Relaxed surfaces of Ti2Cu2GeSi (Pmn21)

Miller indices refer to the conventional cell with roughly a = 3.8 Å, b = 6.2 Å, c = 7.2 Å. A slab's termination, or an adsorbate's site, needn't be the most stable one. Unless it was free, the lattice is the bulk crystal's, which may come from another functional.

A (120) slab (20 Cu, 10 Ge, 10 Si and 20 Ti atoms), relaxed in r2SCAN:
60
Lattice="7.1579 0 0 0 9.7704 0 0 0 25.6562" pbc="T T F"
Ge 4.45 2.395 7.282
Si 6.284 7.29 7.366
Ti 5.739 4.751 7.67
Ti 4.976 9.608 7.689
Cu 4.004 6.843 7.93
Cu 6.746 1.865 7.954
Cu 3.166 4.308 8.074
Cu 0.428 9.132 8.143
Ge 0.88 3.802 8.439
Ti 1.278 6.427 8.538
Si 2.702 8.691 8.526
Ti 2.303 1.511 8.571
Si 6.319 0.452 9.784
Ge 4.418 5.325 9.828
Ti 4.897 2.732 9.971
Ti 5.831 7.671 9.954
Cu 6.738 4.791 10.301
Cu 4.012 9.76 10.266
Cu 0.469 2.251 10.549
Cu 3.104 7.21 10.483
Ti 2.252 4.323 10.939
Ti 1.311 9.266 10.888
Si 2.736 1.771 11.095
Ge 0.847 6.657 11.093
Si 6.327 3.36 12.156
Ge 4.414 8.235 12.18
Ti 5.837 0.795 12.311
Ti 4.902 5.636 12.384
Cu 4.06 2.923 12.659
Cu 6.676 7.742 12.737
Cu 3.097 0.285 12.919
Cu 0.481 5.103 12.997
Ti 1.323 2.391 13.272
Ti 2.258 7.232 13.346
Si 2.748 4.667 13.5
Ge 0.835 9.562 13.476
Ge 4.426 1.37 14.563
Si 6.315 6.255 14.562
Ti 5.831 3.704 14.717
Ti 4.89 8.531 14.768
Cu 4.047 5.776 15.107
Cu 6.683 0.816 15.173
Cu 3.159 3.236 15.355
Cu 0.433 8.037 15.39
Ti 2.252 0.356 15.702
Ti 1.318 5.295 15.685
Ge 0.839 2.701 15.828
Si 2.74 7.574 15.873
Ti 4.857 1.599 17.119
Ti 5.882 6.516 17.086
Si 6.281 9.106 17.13
Ge 4.458 4.224 17.217
Cu 4.007 8.665 17.513
Cu 6.745 3.718 17.582
Cu 0.425 1.184 17.726
Cu 3.167 6.162 17.702
Ti 2.16 3.276 17.986
Ti 1.397 8.189 17.967
Si 2.705 0.737 18.29
Ge 0.872 5.632 18.374

A (112) slab (20 Cu, 10 Ge, 10 Si and 20 Ti atoms), relaxed in r2SCAN with the first 18 atoms held:
60
Lattice="7.2755 0 0 -3.3786 9.6308 0 0 0 25.5589" pbc="T T F"
Ge 3.561 8.63 10.927
Si 4.264 1.509 11.008
Cu 2.108 6.766 11.026
Cu -0.499 7.071 12.139
Ge 0.792 2.675 12.193
Si 5.416 5.174 12.285
Ti 2.948 4.33 12.477
Ti 1.405 9.086 12.543
Cu 0.297 0.423 12.722
Cu 2.904 1.562 12.909
Ti 5.552 2.581 13.022
Ti 4.128 7.29 13.141
Ge 1.613 6.475 13.321
Cu 0.159 4.61 13.42
Si -1.063 8.984 13.402
Cu 4.828 4.915 14.533
Ge 6.119 0.52 14.587
Si 3.468 3.019 14.68
Ge 4.723 6.889 7.359
Si 1.829 9.359 7.416
Cu 6.636 1.564 7.547
Cu 4.006 4.64 7.837
Ti -0.532 8.522 7.848
Ti 1.3 3.728 7.968
Cu -0.392 5.837 8.083
Ge 1.63 1.16 8.308
Ti 2.177 6.814 8.26
Ti 4.104 1.904 8.423
Si -1.213 3.681 8.444
Cu 3.963 8.898 8.529
Ge 2.764 4.803 9.839
Cu 1.459 9.181 9.756
Si 0.08 7.268 9.917
Ti -0.548 1.62 10.127
Ti 4.871 6.492 10.077
Cu 2.198 2.512 10.29
Cu 4.885 3.712 10.511
Ti 0.199 4.673 10.565
Ti -1.213 9.436 10.706
Ti 1.003 2.195 14.899
Ti -0.509 6.994 15.016
Cu 2.179 7.904 15.152
Cu -2.405 9.084 15.303
Ti 3.612 0.416 15.435
Ti 2.192 5.128 15.519
Ge -0.344 4.375 15.69
Si 4.254 6.851 15.748
Cu 5.452 2.48 15.874
Cu 3.002 2.766 17.007
Ti 6.323 0.113 17.202
Si 1.503 0.847 17.181
Ge 0.925 7.994 17.23
Ti 4.816 4.88 17.33
Cu 0.16 5.777 17.599
Ti -1.626 7.922 17.63
Cu 3.052 6.943 17.708
Ti 0.322 3.09 17.761
Cu 3.667 0.54 18.044
Si 2.293 4.752 18.134
Ge 5.217 2.312 18.311

A (103) slab (24 Cu, 12 Ge, 12 Si and 24 Ti atoms), relaxed in r2SCAN with the first 24 atoms held:
72
Lattice="6.2255 0 0 0 13.3723 0 0 0 25.5668" pbc="T T F"
Ti 1.401 2.947 11.381
Ti 4.824 9.633 11.381
Si 0.104 5.305 11.584
Si 6.121 11.991 11.584
Cu 5.67 0.911 11.685
Cu 0.555 7.597 11.685
Cu 2.463 5.487 11.872
Cu 3.762 12.173 11.872
Ge 3.202 1.097 11.979
Ge 3.023 7.783 11.979
Ti 4.584 3.448 12.171
Ti 1.642 10.134 12.171
Ti 4.824 6.453 13.396
Ti 1.401 13.139 13.396
Si 0.104 2.125 13.6
Si 6.121 8.811 13.6
Cu 0.555 4.417 13.7
Cu 5.67 11.103 13.7
Cu 2.463 2.307 13.887
Cu 3.762 8.993 13.887
Ge 3.023 4.603 13.994
Ge 3.202 11.289 13.994
Ti 4.584 0.267 14.186
Ti 1.642 6.954 14.186
Si 6.174 4.884 7.472
Si 0.051 11.57 7.472
Ti 4.787 2.704 7.612
Ti 1.438 9.39 7.612
Cu 0.601 0.47 7.746
Ge 3.023 0.853 7.718
Cu 5.625 7.156 7.746
Ge 3.203 7.539 7.718
Cu 3.853 5.203 7.807
Cu 2.372 11.889 7.807
Ti 1.627 3.063 8.23
Ti 4.598 9.75 8.23
Ti 1.442 6.117 9.241
Ti 4.784 12.803 9.241
Si 6.099 1.779 9.59
Si 0.127 8.465 9.59
Cu 5.696 4.109 9.701
Cu 0.529 10.795 9.701
Cu 3.696 1.927 9.848
Cu 2.529 8.613 9.848
Ge 3.223 4.276 9.916
Ge 3.002 10.962 9.916
Ti 4.576 6.627 10.158
Ti 1.65 13.314 10.158
Ti 4.823 3.278 15.391
Ti 1.403 9.964 15.391
Si 6.094 5.642 15.638
Si 0.132 12.328 15.638
Cu 0.524 1.278 15.683
Cu 5.701 7.964 15.683
Cu 3.71 5.774 15.924
Cu 2.515 12.46 15.924
Ge 3.007 1.452 16.022
Ge 3.219 8.139 16.022
Ti 1.637 3.823 16.357
Ti 4.589 10.509 16.357
Ti 4.821 0.149 17.337
Ti 1.404 6.835 17.337
Si 6.123 2.384 17.728
Cu 5.558 4.704 17.691
Si 0.102 9.07 17.728
Cu 0.668 11.39 17.691
Cu 3.807 2.8 17.868
Cu 2.418 9.486 17.868
Ti 1.561 0.505 17.954
Ti 4.665 7.191 17.954
Ge 3.128 5.054 18.233
Ge 3.098 11.74 18.233

A (011) slab (12 Cu, 6 Ge, 6 Si and 12 Ti atoms), relaxed in r2SCAN with the first 12 atoms held:
36
Lattice="3.7651 0 0 0 9.4864 0 0 0 27.3865" pbc="T T F"
Si 0 2.077 12.047
Ti 1.883 4.01 12.085
Ti 0 8.957 12.319
Cu 1.883 6.921 12.682
Ge 0 5.558 13.126
Cu 1.883 1.383 13.249
Cu 0 3.368 14.051
Si 1.883 8.726 14.239
Cu 0 7.44 14.759
Ti 1.883 5.393 15.1
Ti 0 0.762 15.229
Ge 1.883 2.74 15.339
Si 0 7.445 7.344
Ti 1.883 9.332 7.632
Ti 0 4.865 7.803
Cu 1.883 2.966 8.056
Ge 0 1.547 8.219
Cu 1.883 6.815 8.566
Cu 0 8.842 9.404
Si 1.883 4.683 9.593
Cu 0 3.323 10.048
Ti 1.883 1.314 10.379
Ti 0 6.197 10.491
Ge 1.883 8.171 10.656
Si 0 6.144 16.739
Ti 1.883 8.049 16.808
Ti 0 3.563 17.021
Cu 1.883 1.543 17.395
Ge 0 0.1 17.782
Cu 1.883 5.475 17.939
Cu 0 7.397 18.759
Si 1.883 3.293 19.068
Cu 0 1.957 19.337
Ti 1.883 0.004 19.627
Ti 0 4.909 19.735
Ge 1.883 6.876 20.174
